Relaxed structures from a DFT study of Al on Ga's site next to interstitial F in GaN (P63mc)

They can include metastable forms and reference structures, such as a clean host or a free molecule. Learned potentials proposed many of the starting structures, and made any amorphous part.

A periodic cell (AlFGa77N78, charge +1), relaxed in HSE06:
157
Lattice="11.1469 -2.7582 5.178 -1.5924 -8.2745 10.356 6.3697 -5.5163 -10.356" pbc="T T T"
N 7.959 -6.405 -8.405
Ga 6.371 -7.34 -7.77
N 9.556 -7.355 -5.816
N 12.745 -7.352 -5.819
N 6.374 -7.34 -5.817
N 4.766 -4.602 -5.747
Ga 6.385 -9.184 -5.206
Ga 11.15 -6.436 -5.182
Ga 4.777 -6.452 -5.148
Ga 7.972 -6.465 -5.127
N 6.395 -9.175 -3.258
N 9.559 -9.194 -3.229
N 12.741 -9.191 -3.231
N 15.925 -9.175 -3.238
N 4.777 -6.445 -3.205
N 7.967 -6.444 -3.192
N 11.144 -6.437 -3.23
N 3.181 -3.683 -3.205
N 6.368 -3.679 -3.192
Ga 4.775 -10.018 -2.687
Ga 7.968 -10.113 -2.6
Ga 11.149 -10.113 -2.593
Ga 14.328 -10.115 -2.601
Ga 6.374 -7.352 -2.571
Ga 9.561 -7.362 -2.577
Ga 12.727 -7.355 -2.595
Ga 4.774 -4.603 -2.574
Ga 7.967 -4.599 -2.577
Ga 15.811 -7.413 -2.489
N 6.406 -12.892 -0.801
Al 4.786 -11.957 -0.743
N 4.773 -10.105 -0.735
N 7.952 -10.123 -0.642
N 11.144 -10.11 -0.639
N 14.335 -10.102 -0.648
N 3.181 -7.362 -0.633
N 6.365 -7.37 -0.624
N 9.554 -7.364 -0.628
N 12.742 -7.352 -0.64
N 4.773 -4.601 -0.626
N 7.955 -4.606 -0.631
N 11.147 -4.611 -0.644
N 3.177 -1.835 -0.628
Ga 7.935 -11.966 -0.021
Ga 11.139 -11.945 -0.003
Ga 14.316 -11.94 -0.027
Ga 6.354 -9.215 -0.013
Ga 9.547 -9.203 0.001
Ga 12.736 -9.191 -0.003
Ga 4.775 -6.44 0.001
Ga 7.959 -6.446 0.002
Ga 11.144 -6.446 0.003
Ga 14.316 -6.431 0.031
Ga 3.182 -3.676 -0.001
Ga 6.366 -3.68 0.001
Ga 9.553 -3.697 -0.021
Ga 1.59 -0.89 -0.022
F 5.107 -12.101 1.033
N 14.303 -11.929 1.92
N 3.194 -9.199 1.939
N 3.185 -3.675 1.949
N 9.548 -3.71 1.926
N 9.543 -14.705 1.954
N 7.935 -11.964 1.955
N 11.14 -11.947 1.951
N 6.355 -9.209 1.951
N 9.54 -9.203 1.955
N 12.73 -9.189 1.951
N 1.587 -6.434 1.954
N 4.778 -6.439 1.953
N 7.959 -6.446 1.954
N 11.142 -6.442 1.955
N 6.368 -3.678 1.954
N 4.763 -11.944 2.46
Ga 9.559 -12.867 2.588
Ga 12.731 -12.866 2.578
Ga 7.955 -10.121 2.598
Ga 11.14 -10.11 2.59
Ga 14.317 -10.101 2.593
Ga 6.373 -7.353 2.588
Ga 9.552 -7.362 2.59
Ga 12.731 -7.356 2.598
Ga 3.181 -7.346 2.575
Ga 1.592 -4.589 2.574
Ga 4.776 -4.598 2.586
Ga 7.953 -4.611 2.586
Ga 11.147 -4.604 2.579
Ga 3.182 -1.846 2.584
Ga 6.351 -1.84 2.584
Ga 4.771 -9.986 2.702
Ga 6.492 -12.942 2.769
N 14.325 -15.628 4.449
N 9.559 -12.867 4.545
N 12.745 -12.873 4.533
N 1.607 -10.122 4.532
N 11.146 -10.114 4.543
N 3.195 -7.362 4.526
N 6.378 -7.358 4.543
N 9.558 -7.353 4.543
N 12.735 -7.355 4.549
N 1.601 -4.588 4.522
N 4.782 -4.599 4.538
N 7.97 -4.591 4.539
N 11.151 -4.585 4.536
N 4.78 -10.095 4.62
N 7.962 -10.116 4.553
N 6.405 -12.886 4.668
Ga 1.613 -6.424 5.139
Ga 12.754 -14.713 5.155
Ga 4.782 -11.953 5.232
Ga 11.155 -11.951 5.177
Ga 14.343 -11.966 5.156
Ga 7.996 -11.938 5.233
Ga 3.17 -9.182 5.209
Ga 6.39 -9.183 5.216
Ga 9.559 -9.19 5.181
Ga 12.736 -9.196 5.178
Ga 4.783 -6.437 5.172
Ga 7.969 -6.431 5.175
Ga 11.146 -6.427 5.176
Ga 3.194 -3.679 5.174
Ga 6.372 -3.676 5.171
Ga 9.562 -3.657 5.155
N 12.743 -14.715 7.117
N 11.156 -11.954 7.133
N 3.177 -9.19 7.15
N 9.558 -9.19 7.138
N 1.633 -6.42 7.08
N 4.784 -6.434 7.124
N 7.969 -6.434 7.131
N 11.145 -6.42 7.132
N 7.974 -11.942 7.171
N 6.378 -9.193 7.159
Ga 0.091 -7.407 7.634
Ga 9.564 -12.878 7.768
Ga 12.748 -12.875 7.76
Ga 1.594 -10.124 7.779
Ga 4.775 -10.11 7.777
Ga 7.973 -10.104 7.793
Ga 11.145 -10.113 7.77
Ga 9.559 -7.352 7.769
Ga 3.2 -7.348 7.769
Ga 6.372 -7.347 7.764
N 4.767 -10.115 9.723
N 11.145 -10.112 9.735
N 9.555 -7.355 9.734
N 3.178 -7.349 9.722
N 6.36 -7.347 9.711
N 7.965 -10.11 9.751
Ga 11.149 -11.975 10.322
Ga 6.351 -9.184 10.335
Ga 3.178 -9.19 10.355
Ga 9.556 -9.191 10.372
N 11.153 -11.995 12.263
N 6.335 -9.181 12.28
N 9.553 -9.193 12.396
Ga 7.879 -10.158 12.849

A periodic cell (AlFGa77N78, charge -1), relaxed in HSE06:
157
Lattice="11.1469 -2.7582 5.178 -1.5924 -8.2745 10.356 6.3697 -5.5163 -10.356" pbc="T T T"
N 7.962 -6.433 -8.407
Ga 6.368 -7.353 -7.775
N 9.573 -7.359 -5.831
N 12.743 -7.355 -5.818
N 6.37 -7.345 -5.836
N 4.774 -4.597 -5.826
Ga 4.762 -6.446 -5.195
Ga 7.976 -6.444 -5.193
Ga 11.151 -6.436 -5.177
Ga 6.369 -9.159 -5.145
N 4.721 -6.493 -3.286
N 8.018 -6.493 -3.284
N 6.368 -3.612 -3.276
N 9.566 -9.208 -3.227
N 12.738 -9.193 -3.234
N 15.92 -9.194 -3.235
N 6.369 -9.106 -3.19
N 11.167 -6.434 -3.225
N 3.176 -3.672 -3.227
Ga 4.792 -10.078 -2.582
Ga 7.947 -10.079 -2.584
Ga 11.149 -10.117 -2.59
Ga 14.327 -10.115 -2.602
Ga 9.568 -7.363 -2.606
Ga 12.746 -7.356 -2.589
Ga 15.923 -7.357 -2.593
Al 6.37 -7.26 -2.551
Ga 4.785 -4.615 -2.591
Ga 7.954 -4.614 -2.589
F 6.37 -5.59 -1.849
N 14.314 -10.121 -0.661
N 6.367 -12.869 -0.634
N 4.766 -10.132 -0.629
N 7.971 -10.136 -0.63
N 11.145 -10.116 -0.637
N 6.37 -7.475 -0.587
N 3.18 -7.356 -0.643
N 9.559 -7.358 -0.642
N 12.741 -7.355 -0.637
N 4.699 -4.557 -0.581
N 8.043 -4.555 -0.58
N 11.17 -4.592 -0.63
N 3.174 -1.827 -0.633
Ga 4.77 -11.959 0.002
Ga 7.97 -11.963 0
Ga 11.148 -11.954 0
Ga 14.328 -11.95 0.001
Ga 3.186 -9.191 -0.004
Ga 6.371 -9.248 0.032
Ga 9.55 -9.194 -0.003
Ga 12.736 -9.195 -0.003
Ga 4.793 -6.442 -0.009
Ga 7.947 -6.441 -0.01
Ga 11.144 -6.434 -0.003
Ga 14.336 -6.437 0.003
Ga 3.148 -3.662 0.025
Ga 6.37 -3.693 -0.014
Ga 1.589 -0.913 0
N 9.558 -14.713 1.947
N 4.775 -11.955 1.953
N 7.966 -11.959 1.953
N 11.143 -11.954 1.954
N 14.318 -11.967 1.953
N 3.182 -9.191 1.95
N 6.372 -9.218 1.982
N 9.548 -9.196 1.954
N 12.719 -9.194 1.95
N 1.591 -6.43 1.957
N 4.776 -6.441 1.956
N 7.962 -6.438 1.956
N 11.143 -6.432 1.953
N 3.165 -3.674 1.975
N 6.368 -3.68 1.953
N 9.573 -3.662 1.98
Ga 6.37 -12.871 2.588
Ga 9.555 -12.878 2.589
Ga 12.735 -12.878 2.589
Ga 4.771 -10.115 2.591
Ga 7.965 -10.123 2.601
Ga 11.139 -10.114 2.59
Ga 14.317 -10.121 2.571
Ga 3.184 -7.352 2.589
Ga 6.369 -7.363 2.579
Ga 9.551 -7.355 2.585
Ga 12.738 -7.354 2.589
Ga 1.58 -4.592 2.605
Ga 4.772 -4.598 2.577
Ga 7.967 -4.594 2.576
Ga 11.156 -4.595 2.596
Ga 3.187 -1.836 2.586
Ga 6.37 -1.846 2.584
N 14.327 -15.631 4.545
N 6.373 -12.869 4.533
N 9.556 -12.872 4.542
N 12.736 -12.872 4.543
N 1.6 -10.111 4.542
N 4.774 -10.099 4.532
N 11.145 -10.113 4.545
N 6.368 -7.356 4.539
N 9.547 -7.358 4.54
N 12.718 -7.353 4.543
N 3.18 -7.347 4.544
N 4.776 -4.599 4.536
N 7.96 -4.599 4.536
N 11.146 -4.598 4.547
N 7.967 -10.117 4.552
N 1.582 -4.585 4.557
Ga 12.738 -14.709 5.178
Ga 7.96 -11.957 5.186
Ga 11.146 -11.951 5.18
Ga 4.776 -11.941 5.165
Ga 3.186 -9.188 5.18
Ga 6.37 -9.194 5.176
Ga 9.554 -9.194 5.185
Ga 12.743 -9.191 5.177
Ga 1.592 -6.423 5.186
Ga 4.778 -6.435 5.173
Ga 7.957 -6.438 5.171
Ga 11.135 -6.438 5.178
Ga 3.188 -3.675 5.176
Ga 6.367 -3.679 5.169
Ga 9.549 -3.68 5.17
N 12.742 -14.708 7.129
N 7.972 -11.949 7.134
N 11.15 -11.948 7.134
N 3.176 -9.174 7.132
N 6.38 -9.182 7.13
N 9.557 -9.188 7.138
N 1.586 -6.413 7.137
N 4.78 -6.437 7.128
N 7.963 -6.437 7.125
N 11.141 -6.435 7.129
Ga 9.556 -12.87 7.773
Ga 12.741 -12.87 7.767
Ga 1.596 -10.114 7.77
Ga 4.778 -10.099 7.752
Ga 7.964 -10.115 7.772
Ga 11.149 -10.11 7.771
Ga 6.373 -7.353 7.766
Ga 0.001 -7.344 7.769
Ga 3.179 -7.34 7.766
Ga 9.555 -7.349 7.775
N 4.781 -10.115 9.712
N 7.981 -10.094 9.727
N 11.152 -10.106 9.725
N 3.19 -7.361 9.719
N 6.369 -7.357 9.719
N 9.564 -7.337 9.729
Ga 3.189 -9.203 10.349
Ga 8 -11.93 10.384
Ga 11.16 -11.948 10.36
Ga 6.371 -9.199 10.353
Ga 9.564 -9.174 10.362
N 11.151 -11.943 12.314
N 6.369 -9.199 12.308
N 9.563 -9.171 12.315
Ga 7.971 -10.097 12.95

A periodic cell (AlFGa77N78, charge +1), relaxed in DD-r2SCAN (18.4% exact exchange):
157
Lattice="11.0986 -2.7462 5.1569 -1.5855 -8.2385 10.3138 6.342 -5.4924 -10.3138" pbc="T T T"
N 7.923 -6.376 -8.373
Ga 6.342 -7.307 -7.739
N 6.346 -7.308 -5.795
N 9.514 -7.323 -5.794
N 12.689 -7.32 -5.797
N 4.745 -4.582 -5.725
Ga 6.357 -9.144 -5.186
Ga 11.101 -6.407 -5.163
Ga 4.756 -6.423 -5.129
Ga 7.937 -6.436 -5.108
N 9.517 -9.153 -3.217
N 12.685 -9.151 -3.219
N 6.366 -9.135 -3.246
N 15.856 -9.135 -3.227
N 4.756 -6.417 -3.194
N 7.931 -6.415 -3.18
N 11.094 -6.408 -3.219
N 3.167 -3.667 -3.193
N 6.34 -3.663 -3.181
Ga 4.753 -9.977 -2.676
Ga 7.934 -10.069 -2.591
Ga 11.1 -10.069 -2.584
Ga 14.265 -10.071 -2.592
Ga 6.346 -7.32 -2.562
Ga 9.519 -7.33 -2.567
Ga 12.67 -7.323 -2.586
Ga 4.752 -4.583 -2.564
Ga 7.932 -4.578 -2.568
Ga 15.739 -7.381 -2.481
N 6.381 -12.838 -0.802
Al 4.768 -11.906 -0.729
N 4.752 -10.061 -0.731
N 7.917 -10.079 -0.641
N 11.096 -10.066 -0.639
N 14.272 -10.058 -0.647
N 3.167 -7.329 -0.632
N 6.337 -7.338 -0.623
N 9.511 -7.332 -0.627
N 12.686 -7.32 -0.639
N 4.752 -4.581 -0.625
N 7.92 -4.586 -0.63
N 11.098 -4.591 -0.643
N 3.163 -1.828 -0.627
Ga 7.901 -11.915 -0.022
Ga 11.09 -11.893 -0.004
Ga 14.254 -11.888 -0.028
Ga 6.326 -9.175 -0.013
Ga 9.505 -9.163 0
Ga 12.68 -9.151 -0.005
Ga 4.753 -6.412 0
Ga 7.924 -6.418 0.001
Ga 11.095 -6.417 0.002
Ga 14.253 -6.402 0.03
Ga 3.167 -3.661 -0.003
Ga 6.338 -3.664 0
Ga 9.511 -3.681 -0.022
Ga 1.583 -0.886 -0.023
F 5.095 -12.055 1.028
N 9.5 -14.641 1.944
N 7.899 -11.912 1.944
N 11.09 -11.895 1.941
N 14.241 -11.878 1.911
N 3.179 -9.158 1.93
N 6.327 -9.169 1.941
N 9.498 -9.163 1.945
N 12.674 -9.149 1.941
N 1.579 -6.405 1.944
N 4.757 -6.41 1.943
N 7.924 -6.418 1.944
N 11.093 -6.414 1.945
N 3.17 -3.659 1.939
N 6.34 -3.662 1.944
N 9.506 -3.693 1.917
N 4.737 -11.89 2.46
Ga 9.517 -12.811 2.576
Ga 12.674 -12.81 2.567
Ga 7.92 -10.077 2.586
Ga 11.091 -10.066 2.578
Ga 14.254 -10.057 2.582
Ga 3.166 -7.313 2.564
Ga 6.345 -7.32 2.576
Ga 9.51 -7.33 2.578
Ga 12.675 -7.324 2.587
Ga 1.584 -4.569 2.563
Ga 4.755 -4.578 2.574
Ga 7.918 -4.59 2.574
Ga 11.099 -4.584 2.567
Ga 3.168 -1.837 2.572
Ga 6.323 -1.831 2.573
Ga 4.748 -9.94 2.689
Ga 6.462 -12.884 2.755
N 14.262 -15.56 4.432
N 9.517 -12.811 4.525
N 12.689 -12.817 4.513
N 1.599 -10.077 4.512
N 7.927 -10.071 4.533
N 11.097 -10.069 4.522
N 3.18 -7.33 4.505
N 6.349 -7.326 4.523
N 9.516 -7.321 4.523
N 12.679 -7.323 4.529
N 1.593 -4.567 4.501
N 4.761 -4.578 4.517
N 7.935 -4.571 4.519
N 11.102 -4.565 4.516
N 6.376 -12.83 4.647
N 4.758 -10.051 4.599
Ga 12.697 -14.649 5.133
Ga 14.28 -11.913 5.134
Ga 1.606 -6.395 5.116
Ga 4.761 -6.408 5.149
Ga 6.344 -3.66 5.148
Ga 9.519 -3.641 5.133
Ga 4.761 -11.901 5.209
Ga 7.96 -11.886 5.211
Ga 11.106 -11.899 5.154
Ga 12.68 -9.155 5.155
Ga 3.155 -9.142 5.186
Ga 6.361 -9.143 5.193
Ga 9.517 -9.15 5.159
Ga 7.934 -6.403 5.153
Ga 11.097 -6.399 5.154
Ga 3.179 -3.663 5.151
N 1.625 -6.391 7.049
N 12.686 -14.651 7.086
N 7.939 -11.89 7.14
N 11.107 -11.901 7.102
N 6.349 -9.153 7.128
N 3.163 -9.149 7.119
N 9.515 -9.15 7.107
N 4.763 -6.406 7.093
N 7.934 -6.406 7.1
N 11.096 -6.391 7.101
Ga 0.089 -7.374 7.6
Ga 9.521 -12.822 7.735
Ga 12.691 -12.819 7.727
Ga 1.586 -10.08 7.746
Ga 4.753 -10.065 7.744
Ga 11.096 -10.068 7.737
Ga 3.185 -7.316 7.737
Ga 6.344 -7.315 7.731
Ga 9.517 -7.32 7.736
Ga 7.937 -10.059 7.76
N 4.746 -10.07 9.682
N 7.93 -10.065 9.709
N 11.096 -10.068 9.693
N 3.165 -7.317 9.681
N 6.332 -7.315 9.67
N 9.513 -7.322 9.692
Ga 11.1 -11.922 10.278
Ga 3.164 -9.15 10.312
Ga 9.514 -9.15 10.328
Ga 6.323 -9.144 10.292
N 11.104 -11.943 12.21
N 6.308 -9.141 12.23
N 9.512 -9.153 12.339
Ga 7.846 -10.113 12.797

A periodic cell (AlFGa77N78, charge -1), relaxed in DD-r2SCAN (18.4% exact exchange):
157
Lattice="11.0986 -2.7462 5.1569 -1.5855 -8.2385 10.3138 6.342 -5.4924 -10.3138" pbc="T T T"
N 7.927 -6.406 -8.373
Ga 6.34 -7.322 -7.744
N 6.342 -7.314 -5.814
N 9.531 -7.327 -5.808
N 12.687 -7.324 -5.795
N 4.753 -4.578 -5.804
Ga 4.74 -6.418 -5.176
Ga 7.941 -6.416 -5.173
Ga 11.102 -6.409 -5.156
Ga 6.341 -9.12 -5.125
N 4.698 -6.466 -3.275
N 7.985 -6.465 -3.273
N 6.34 -3.595 -3.265
N 9.525 -9.169 -3.215
N 12.682 -9.153 -3.222
N 15.851 -9.155 -3.222
N 6.341 -9.067 -3.178
N 11.119 -6.406 -3.213
N 3.163 -3.657 -3.214
Ga 11.101 -10.074 -2.58
Ga 14.264 -10.072 -2.592
Ga 4.771 -10.035 -2.572
Ga 7.912 -10.036 -2.574
Ga 9.528 -7.332 -2.596
Ga 12.691 -7.325 -2.578
Ga 15.854 -7.326 -2.583
Ga 4.765 -4.596 -2.58
Ga 7.918 -4.596 -2.578
Al 6.342 -7.228 -2.541
F 6.342 -5.564 -1.848
N 14.251 -10.078 -0.659
N 6.339 -12.814 -0.632
N 4.745 -10.089 -0.627
N 7.937 -10.093 -0.629
N 11.096 -10.073 -0.635
N 6.342 -7.442 -0.584
N 3.166 -7.324 -0.641
N 9.517 -7.326 -0.64
N 12.686 -7.324 -0.635
N 11.122 -4.572 -0.628
N 4.678 -4.538 -0.579
N 8.008 -4.536 -0.577
N 3.16 -1.819 -0.631
Ga 4.749 -11.907 0.001
Ga 7.935 -11.912 -0.001
Ga 11.099 -11.903 -0.001
Ga 14.266 -11.899 0.001
Ga 3.171 -9.151 -0.005
Ga 6.343 -9.208 0.031
Ga 9.508 -9.155 -0.003
Ga 12.68 -9.155 -0.003
Ga 4.772 -6.414 -0.009
Ga 7.912 -6.413 -0.009
Ga 11.096 -6.406 -0.003
Ga 14.274 -6.41 0.003
Ga 6.342 -3.678 -0.014
Ga 3.133 -3.646 0.025
Ga 1.581 -0.91 -0.001
N 9.516 -14.65 1.938
N 4.755 -11.903 1.944
N 7.931 -11.907 1.944
N 11.095 -11.903 1.945
N 14.255 -11.916 1.944
N 3.168 -9.152 1.941
N 9.506 -9.157 1.945
N 12.663 -9.154 1.941
N 1.583 -6.403 1.948
N 4.755 -6.413 1.948
N 7.927 -6.41 1.948
N 11.095 -6.405 1.945
N 6.34 -3.665 1.945
N 6.344 -9.179 1.974
N 3.151 -3.658 1.967
N 9.532 -3.647 1.972
Ga 6.342 -12.815 2.577
Ga 9.513 -12.822 2.579
Ga 12.679 -12.823 2.578
Ga 4.75 -10.071 2.58
Ga 7.93 -10.08 2.59
Ga 11.09 -10.07 2.58
Ga 14.253 -10.078 2.561
Ga 3.17 -7.32 2.578
Ga 6.342 -7.332 2.569
Ga 9.51 -7.324 2.575
Ga 12.683 -7.323 2.578
Ga 1.573 -4.573 2.594
Ga 4.75 -4.579 2.566
Ga 7.932 -4.575 2.565
Ga 11.107 -4.576 2.585
Ga 3.173 -1.829 2.575
Ga 6.342 -1.838 2.573
N 14.265 -15.563 4.526
N 6.345 -12.813 4.513
N 9.514 -12.817 4.523
N 12.68 -12.816 4.524
N 1.593 -10.068 4.522
N 4.753 -10.055 4.512
N 7.932 -10.074 4.532
N 11.096 -10.069 4.526
N 3.166 -7.316 4.525
N 6.34 -7.325 4.519
N 9.506 -7.327 4.521
N 12.662 -7.322 4.523
N 1.575 -4.565 4.538
N 4.755 -4.579 4.517
N 7.925 -4.58 4.517
N 11.097 -4.579 4.528
Ga 4.755 -11.89 5.142
Ga 7.922 -6.411 5.15
Ga 6.339 -3.663 5.147
Ga 9.507 -3.664 5.149
Ga 12.682 -14.646 5.156
Ga 7.925 -11.906 5.165
Ga 11.097 -11.9 5.159
Ga 6.342 -9.155 5.155
Ga 9.513 -9.155 5.164
Ga 12.687 -9.151 5.156
Ga 3.172 -9.149 5.159
Ga 1.585 -6.396 5.164
Ga 4.757 -6.408 5.152
Ga 11.086 -6.411 5.157
Ga 3.173 -3.66 5.155
N 12.687 -14.645 7.099
N 7.936 -11.898 7.105
N 11.101 -11.897 7.104
N 3.162 -9.134 7.102
N 6.352 -9.143 7.1
N 9.515 -9.149 7.109
N 1.579 -6.386 7.107
N 4.76 -6.41 7.099
N 7.929 -6.41 7.095
N 11.092 -6.408 7.099
Ga 9.513 -12.815 7.741
Ga 12.685 -12.815 7.735
Ga 1.589 -10.071 7.738
Ga 4.757 -10.055 7.72
Ga 7.928 -10.072 7.74
Ga 11.1 -10.067 7.739
Ga 0.001 -7.313 7.737
Ga 3.165 -7.309 7.734
Ga 6.345 -7.322 7.734
Ga 9.513 -7.318 7.743
N 4.76 -10.072 9.672
N 7.946 -10.051 9.687
N 11.103 -10.063 9.685
N 3.176 -7.33 9.679
N 6.341 -7.326 9.679
N 9.522 -7.305 9.689
Ga 7.966 -11.878 10.341
Ga 11.112 -11.896 10.318
Ga 3.175 -9.164 10.306
Ga 6.343 -9.16 10.31
Ga 9.523 -9.135 10.32
N 11.103 -11.892 12.263
N 6.341 -9.16 12.257
N 9.521 -9.131 12.264
Ga 7.936 -10.054 12.897

A periodic cell (AlFGa77N78, charge +1), relaxed in r2SCAN:
157
Lattice="11.1433 -2.7573 5.1844 -1.5919 -8.2718 10.3687 6.3676 -5.5145 -10.3687" pbc="T T T"
N 7.956 -6.402 -8.418
Ga 6.368 -7.336 -7.779
N 9.553 -7.353 -5.825
N 6.372 -7.337 -5.826
N 12.74 -7.349 -5.829
N 4.762 -4.601 -5.755
Ga 6.381 -9.181 -5.212
Ga 4.775 -6.45 -5.155
Ga 11.146 -6.433 -5.189
Ga 7.97 -6.464 -5.133
N 6.39 -9.172 -3.263
N 9.554 -9.191 -3.235
N 12.735 -9.188 -3.237
N 15.919 -9.172 -3.245
N 4.775 -6.442 -3.212
N 7.963 -6.442 -3.197
N 11.138 -6.434 -3.237
N 3.179 -3.681 -3.212
N 6.365 -3.677 -3.201
Ga 4.772 -10.019 -2.687
Ga 7.965 -10.109 -2.603
Ga 11.144 -10.109 -2.597
Ga 14.322 -10.112 -2.604
Ga 6.371 -7.35 -2.574
Ga 9.557 -7.36 -2.58
Ga 12.72 -7.352 -2.599
Ga 4.772 -4.601 -2.578
Ga 7.964 -4.597 -2.581
Ga 15.801 -7.41 -2.495
N 6.407 -12.89 -0.81
Al 4.786 -11.954 -0.719
N 4.77 -10.104 -0.732
N 14.329 -10.099 -0.651
N 7.949 -10.12 -0.645
N 11.14 -10.107 -0.643
N 3.179 -7.358 -0.637
N 6.362 -7.368 -0.627
N 9.549 -7.361 -0.631
N 12.736 -7.349 -0.644
N 4.772 -4.599 -0.631
N 7.952 -4.604 -0.635
N 11.142 -4.609 -0.648
N 3.176 -1.835 -0.632
Ga 7.934 -11.963 -0.021
Ga 11.135 -11.941 -0.003
Ga 14.311 -11.936 -0.027
Ga 6.352 -9.212 -0.012
Ga 9.543 -9.2 0.001
Ga 12.731 -9.188 -0.004
Ga 4.772 -6.438 0
Ga 7.956 -6.444 0.001
Ga 11.139 -6.443 0.003
Ga 14.309 -6.428 0.031
Ga 3.18 -3.675 -0.002
Ga 6.364 -3.679 0.001
Ga 9.549 -3.695 -0.021
Ga 1.591 -0.89 -0.022
F 5.149 -12.134 1.031
N 11.135 -11.943 1.95
N 14.299 -11.926 1.921
N 3.189 -9.193 1.938
N 6.353 -9.205 1.95
N 3.183 -3.674 1.948
N 9.545 -3.707 1.926
N 9.539 -14.7 1.954
N 7.932 -11.96 1.954
N 9.536 -9.2 1.955
N 12.725 -9.186 1.95
N 1.585 -6.43 1.953
N 4.776 -6.436 1.952
N 7.956 -6.443 1.954
N 11.137 -6.44 1.955
N 6.365 -3.676 1.953
N 4.749 -11.934 2.497
Ga 9.555 -12.863 2.591
Ga 12.726 -12.862 2.581
Ga 7.952 -10.118 2.6
Ga 11.136 -10.107 2.592
Ga 14.312 -10.098 2.596
Ga 9.548 -7.359 2.593
Ga 12.726 -7.353 2.601
Ga 3.178 -7.342 2.578
Ga 6.37 -7.349 2.59
Ga 1.591 -4.586 2.577
Ga 4.774 -4.596 2.589
Ga 7.95 -4.608 2.588
Ga 11.143 -4.602 2.582
Ga 3.181 -1.844 2.588
Ga 6.349 -1.839 2.587
Ga 4.766 -9.98 2.699
Ga 6.488 -12.936 2.773
N 14.321 -15.621 4.456
N 9.556 -12.863 4.548
N 12.74 -12.869 4.536
N 1.605 -10.118 4.535
N 11.142 -10.11 4.545
N 3.193 -7.359 4.528
N 6.375 -7.355 4.545
N 9.554 -7.35 4.546
N 1.599 -4.585 4.525
N 4.78 -4.597 4.54
N 7.967 -4.588 4.542
N 11.147 -4.582 4.539
N 4.777 -10.09 4.622
N 7.959 -10.112 4.555
N 12.731 -7.352 4.551
N 6.405 -12.884 4.674
Ga 1.612 -6.421 5.144
Ga 12.748 -14.707 5.161
Ga 14.337 -11.961 5.163
Ga 4.781 -11.95 5.234
Ga 7.994 -11.934 5.24
Ga 11.151 -11.947 5.182
Ga 3.167 -9.178 5.214
Ga 6.388 -9.18 5.22
Ga 9.555 -9.186 5.186
Ga 12.731 -9.192 5.183
Ga 4.781 -6.434 5.178
Ga 7.966 -6.428 5.181
Ga 11.142 -6.424 5.182
Ga 3.192 -3.678 5.18
Ga 6.37 -3.675 5.177
Ga 9.558 -3.655 5.162
N 12.735 -14.709 7.122
N 11.151 -11.949 7.139
N 9.553 -9.186 7.143
N 1.631 -6.417 7.086
N 4.782 -6.432 7.13
N 7.965 -6.431 7.136
N 11.14 -6.416 7.137
N 7.971 -11.937 7.177
N 3.175 -9.186 7.155
N 6.375 -9.189 7.163
Ga 0.087 -7.402 7.639
Ga 9.56 -12.874 7.777
Ga 12.742 -12.87 7.769
Ga 1.592 -10.12 7.788
Ga 4.772 -10.106 7.785
Ga 7.969 -10.1 7.801
Ga 11.14 -10.108 7.778
Ga 3.197 -7.345 7.778
Ga 6.369 -7.344 7.773
Ga 9.555 -7.349 7.777
N 4.766 -10.111 9.731
N 11.141 -10.109 9.742
N 9.551 -7.351 9.741
N 3.178 -7.347 9.731
N 6.358 -7.344 9.72
N 7.961 -10.106 9.757
Ga 11.144 -11.97 10.333
Ga 6.349 -9.181 10.347
Ga 3.177 -9.187 10.368
Ga 9.551 -9.187 10.382
N 11.148 -11.991 12.274
N 6.333 -9.178 12.294
N 9.549 -9.189 12.398
Ga 7.879 -10.152 12.867
